Relaxed structures from a DFT study of atomic Cl adsorbed on hydroxylated rutile SnO2(110), with 4.7 terminal OH and 4.7 bridging OH per nm²

They can include metastable forms and reference structures, such as a clean host or a free molecule. Learned potentials proposed many of the starting structures, and made any amorphous part.

A slab (ClH24O108Sn48, net moment 1 μB), relaxed in r2SCAN+rVV10 with the first 90 atoms held:
181
Lattice="11.7086 0 0 4.0184 10.9974 0 0 0 32" pbc="T T F"
H 0.828 0.143 5.003
H 3.453 1.976 5.006
H 6.062 3.806 5
H 8.692 5.643 5.003
H 11.317 7.475 5.007
H 13.927 9.304 5.001
O 2.922 1.295 5.444
O 5.537 3.125 5.444
O 8.164 4.962 5.444
O 10.786 6.794 5.445
O 13.402 8.622 5.445
O 4.319 10.459 5.444
H 6.565 1.755 5.693
H 9.187 3.588 5.692
H 11.807 5.422 5.694
H 2.718 7.256 5.695
H 5.341 9.089 5.694
H 7.963 10.921 5.693
O 7.095 1.01 6.107
O 9.716 2.843 6.107
O 12.337 4.676 6.109
O 3.249 6.51 6.108
O 5.871 8.343 6.108
O 8.492 10.176 6.108
O 9.669 0.12 7.24
O 12.29 1.953 7.241
O 3.202 3.786 7.242
O 5.824 5.619 7.24
O 8.445 7.452 7.241
O 11.066 9.284 7.242
Sn 2.659 1.777 7.392
Sn 5.279 3.61 7.392
Sn 7.901 5.443 7.391
Sn 10.522 7.275 7.392
Sn 13.143 9.109 7.392
Sn 4.056 10.942 7.392
Sn 8.5 1.793 7.465
Sn 11.122 3.626 7.466
Sn 2.034 5.459 7.466
Sn 4.655 7.292 7.465
Sn 7.277 9.125 7.465
Sn 9.898 10.958 7.466
O 4.719 1.633 7.638
O 7.339 3.466 7.635
O 9.961 5.299 7.638
O 12.582 7.132 7.638
O 3.494 8.965 7.635
O 6.116 10.798 7.637
O 7.262 0.776 8.745
O 9.883 2.609 8.745
O 12.504 4.442 8.746
O 3.417 6.274 8.745
O 6.038 8.107 8.745
O 8.659 9.94 8.746
O 11.658 0.071 9.449
O 2.571 1.904 9.449
O 5.192 3.738 9.449
O 7.813 5.571 9.449
O 10.434 7.403 9.45
O 13.056 9.236 9.45
Sn 1.314 0.911 10.747
O 5.114 1.058 10.712
Sn 3.936 2.744 10.747
O 7.735 2.891 10.712
Sn 6.556 4.577 10.747
O 10.356 4.724 10.713
Sn 9.178 6.41 10.747
O 12.977 6.557 10.713
Sn 11.799 8.243 10.747
O 3.89 8.39 10.713
Sn 14.42 10.076 10.748
O 6.511 10.223 10.714
Sn 7.173 0.904 10.802
Sn 9.794 2.737 10.802
Sn 12.415 4.57 10.802
Sn 3.328 6.403 10.802
Sn 5.949 8.236 10.802
Sn 8.57 10.069 10.803
O 9.226 0.759 10.857
O 11.847 2.592 10.857
O 2.76 4.425 10.857
O 5.381 6.258 10.858
O 8.002 8.091 10.858
O 10.623 9.924 10.857
O 2.657 1.782 12.054
O 5.278 3.615 12.054
O 7.899 5.448 12.054
O 10.52 7.28 12.055
O 13.141 9.114 12.055
O 4.054 10.947 12.054
O 7.127 0.971 12.85
O 9.745 2.802 12.847
O 12.369 4.638 12.847
O 3.281 6.471 12.846
O 5.903 8.304 12.847
O 8.523 10.138 12.848
O 11.04 9.329 14.048
Sn 11.696 0.017 14.101
O 9.641 0.164 14.057
Sn 2.611 1.849 14.104
O 12.266 1.994 14.054
Sn 5.23 3.682 14.101
O 3.178 3.828 14.052
Sn 7.851 5.514 14.097
O 5.796 5.663 14.054
Sn 10.474 7.349 14.099
O 8.418 7.496 14.051
Sn 13.094 9.181 14.101
Sn 5.848 0.011 14.153
O 4.668 1.696 14.19
Sn 8.462 1.844 14.163
O 7.286 3.529 14.177
Sn 11.088 3.676 14.152
O 9.911 5.363 14.184
Sn 13.711 5.511 14.156
O 12.532 7.195 14.183
Sn 4.621 7.346 14.151
O 3.443 9.03 14.181
Sn 7.245 9.177 14.153
O 6.066 10.861 14.189
O 9.829 2.683 15.446
O 12.456 4.513 15.446
O 3.365 6.361 15.45
O 7.187 0.862 15.467
O 5.973 8.208 15.451
O 8.6 10.034 15.456
O 7.769 5.621 16.146
O 11.63 0.119 16.16
O 2.546 1.95 16.165
O 5.154 3.777 16.161
O 10.393 7.476 16.151
O 13.017 9.296 16.157
O 7.684 2.946 17.247
O 10.316 4.78 17.253
O 12.929 6.612 17.26
O 3.853 8.454 17.289
Sn 1.281 0.96 17.44
O 5.043 1.087 17.416
Sn 6.53 4.62 17.434
Sn 9.155 6.441 17.421
Sn 11.775 8.281 17.438
Sn 14.39 10.12 17.44
O 6.492 10.296 17.358
Sn 7.131 0.973 17.534
Sn 3.905 2.795 17.452
Sn 9.742 2.808 17.504
Sn 12.375 4.63 17.505
Sn 3.28 6.476 17.51
Sn 5.905 8.298 17.506
Sn 8.542 10.101 17.511
O 9.21 0.794 17.642
O 11.808 2.626 17.624
O 2.745 4.478 17.625
O 5.359 6.293 17.647
O 7.971 8.097 17.568
O 10.614 9.963 17.648
O 2.574 1.898 18.774
O 5.311 3.588 18.8
O 7.937 5.404 18.785
O 10.55 7.232 18.784
O 13.178 9.068 18.796
O 4.085 10.911 18.803
H 5.845 2.859 19.233
H 8.468 4.657 19.201
H 11.076 6.492 19.206
H 13.708 8.323 19.213
H 4.612 10.183 19.233
O 9.477 3.289 19.448
O 6.983 1.521 19.47
O 12.122 5.109 19.451
O 3.015 6.948 19.457
O 5.726 8.769 19.467
H 2.978 1.461 19.572
O 8.451 9.933 19.562
H 7.59 9.539 19.813
H 8.91 2.623 19.867
H 11.607 4.427 19.903
H 2.481 6.268 19.893
H 6.479 0.904 20.02
H 5.261 8.076 19.956
Cl 4.14 0.741 21.008

A slab (ClH24O108Sn48, net moment 1 μB), relaxed in r2SCAN+rVV10 with the first 90 atoms held:
181
Lattice="11.7086 0 0 4.0184 10.9974 0 0 0 32" pbc="T T F"
H 0.828 0.143 5.003
H 3.453 1.976 5.006
H 6.062 3.806 5
H 8.692 5.643 5.003
H 11.317 7.475 5.007
H 13.927 9.304 5.001
O 2.922 1.295 5.444
O 5.537 3.125 5.444
O 8.164 4.962 5.444
O 10.786 6.794 5.445
O 13.402 8.622 5.445
O 4.319 10.459 5.444
H 6.565 1.755 5.693
H 9.187 3.588 5.692
H 11.807 5.422 5.694
H 2.718 7.256 5.695
H 5.341 9.089 5.694
H 7.963 10.921 5.693
O 7.095 1.01 6.107
O 9.716 2.843 6.107
O 12.337 4.676 6.109
O 3.249 6.51 6.108
O 5.871 8.343 6.108
O 8.492 10.176 6.108
O 9.669 0.12 7.24
O 12.29 1.953 7.241
O 3.202 3.786 7.242
O 5.824 5.619 7.24
O 8.445 7.452 7.241
O 11.066 9.284 7.242
Sn 2.659 1.777 7.392
Sn 5.279 3.61 7.392
Sn 7.901 5.443 7.391
Sn 10.522 7.275 7.392
Sn 13.143 9.109 7.392
Sn 4.056 10.942 7.392
Sn 8.5 1.793 7.465
Sn 11.122 3.626 7.466
Sn 2.034 5.459 7.466
Sn 4.655 7.292 7.465
Sn 7.277 9.125 7.465
Sn 9.898 10.958 7.466
O 4.719 1.633 7.638
O 7.339 3.466 7.635
O 9.961 5.299 7.638
O 12.582 7.132 7.638
O 3.494 8.965 7.635
O 6.116 10.798 7.637
O 7.262 0.776 8.745
O 9.883 2.609 8.745
O 12.504 4.442 8.746
O 3.417 6.274 8.745
O 6.038 8.107 8.745
O 8.659 9.94 8.746
O 11.658 0.071 9.449
O 2.571 1.904 9.449
O 5.192 3.738 9.449
O 7.813 5.571 9.449
O 10.434 7.403 9.45
O 13.056 9.236 9.45
Sn 1.314 0.911 10.747
O 5.114 1.058 10.712
Sn 3.936 2.744 10.747
O 7.735 2.891 10.712
Sn 6.556 4.577 10.747
O 10.356 4.724 10.713
Sn 9.178 6.41 10.747
O 12.977 6.557 10.713
Sn 11.799 8.243 10.747
O 3.89 8.39 10.713
Sn 14.42 10.076 10.748
O 6.511 10.223 10.714
Sn 7.173 0.904 10.802
Sn 9.794 2.737 10.802
Sn 12.415 4.57 10.802
Sn 3.328 6.403 10.802
Sn 5.949 8.236 10.802
Sn 8.57 10.069 10.803
O 9.226 0.759 10.857
O 11.847 2.592 10.857
O 2.76 4.425 10.857
O 5.381 6.258 10.858
O 8.002 8.091 10.858
O 10.623 9.924 10.857
O 2.657 1.782 12.054
O 5.278 3.615 12.054
O 7.899 5.448 12.054
O 10.52 7.28 12.055
O 13.141 9.114 12.055
O 4.054 10.947 12.054
O 8.515 10.137 12.845
O 7.134 0.982 12.85
O 9.753 2.807 12.861
O 12.368 4.634 12.86
O 3.285 6.47 12.862
O 5.89 8.295 12.859
Sn 5.852 0.015 14.114
Sn 11.696 0.014 14.1
O 9.641 0.164 14.077
Sn 2.61 1.847 14.098
O 12.264 1.992 14.09
Sn 5.233 3.682 14.1
O 3.181 3.823 14.09
Sn 7.854 5.514 14.1
O 5.801 5.662 14.089
Sn 10.474 7.346 14.096
O 8.417 7.496 14.073
Sn 7.232 9.168 14.132
Sn 13.095 9.179 14.099
O 11.039 9.331 14.066
O 4.671 1.693 14.214
Sn 8.474 1.849 14.153
O 7.291 3.528 14.219
Sn 11.089 3.677 14.17
O 9.91 5.362 14.213
Sn 13.711 5.509 14.157
O 12.531 7.196 14.218
Sn 4.621 7.342 14.178
O 3.444 9.027 14.214
O 6.066 10.858 14.216
O 8.599 10.038 15.427
O 7.185 0.867 15.464
O 9.81 2.685 15.489
O 12.459 4.511 15.471
O 3.369 6.342 15.475
O 5.993 8.213 15.494
O 11.622 0.117 16.182
O 2.554 1.927 16.188
O 5.177 3.765 16.189
O 7.772 5.626 16.183
O 10.374 7.484 16.17
O 13.001 9.322 16.175
O 10.308 4.78 17.278
O 12.937 6.607 17.283
O 3.847 8.445 17.298
Sn 3.896 2.802 17.445
O 7.667 2.919 17.433
Sn 9.158 6.448 17.449
Sn 11.783 8.265 17.436
Sn 8.548 10.098 17.424
O 6.521 10.303 17.442
Sn 7.146 0.936 17.491
Sn 1.271 0.956 17.451
O 5.064 1.095 17.46
Sn 9.754 2.808 17.54
Sn 6.53 4.629 17.462
Sn 12.37 4.634 17.52
Sn 3.285 6.467 17.523
Sn 14.391 10.108 17.461
Sn 5.903 8.301 17.553
O 9.194 0.791 17.736
O 11.825 2.624 17.666
O 2.737 4.462 17.677
O 5.363 6.292 17.687
O 7.997 8.14 17.728
O 10.595 9.94 17.666
O 2.625 1.827 18.843
O 5.263 3.618 18.845
O 7.936 5.414 18.83
O 10.56 7.238 18.82
O 13.168 9.057 18.817
O 4.091 10.898 18.828
H 11.095 6.486 19.223
H 13.697 8.312 19.231
H 4.615 10.147 19.24
H 5.741 2.917 19.331
H 8.472 4.685 19.253
H 3.068 1.162 19.392
O 9.602 3.347 19.493
O 12.093 5.109 19.471
O 3.022 6.941 19.48
O 5.608 8.739 19.506
O 6.606 1.118 19.562
O 8.522 10.511 19.626
H 5.36 0.017 19.785
H 11.502 4.446 19.862
H 2.493 6.256 19.914
H 5.026 8.067 19.892
H 9.261 2.63 20.044
H 8.475 9.729 20.192
Cl 7.774 0.847 20.757
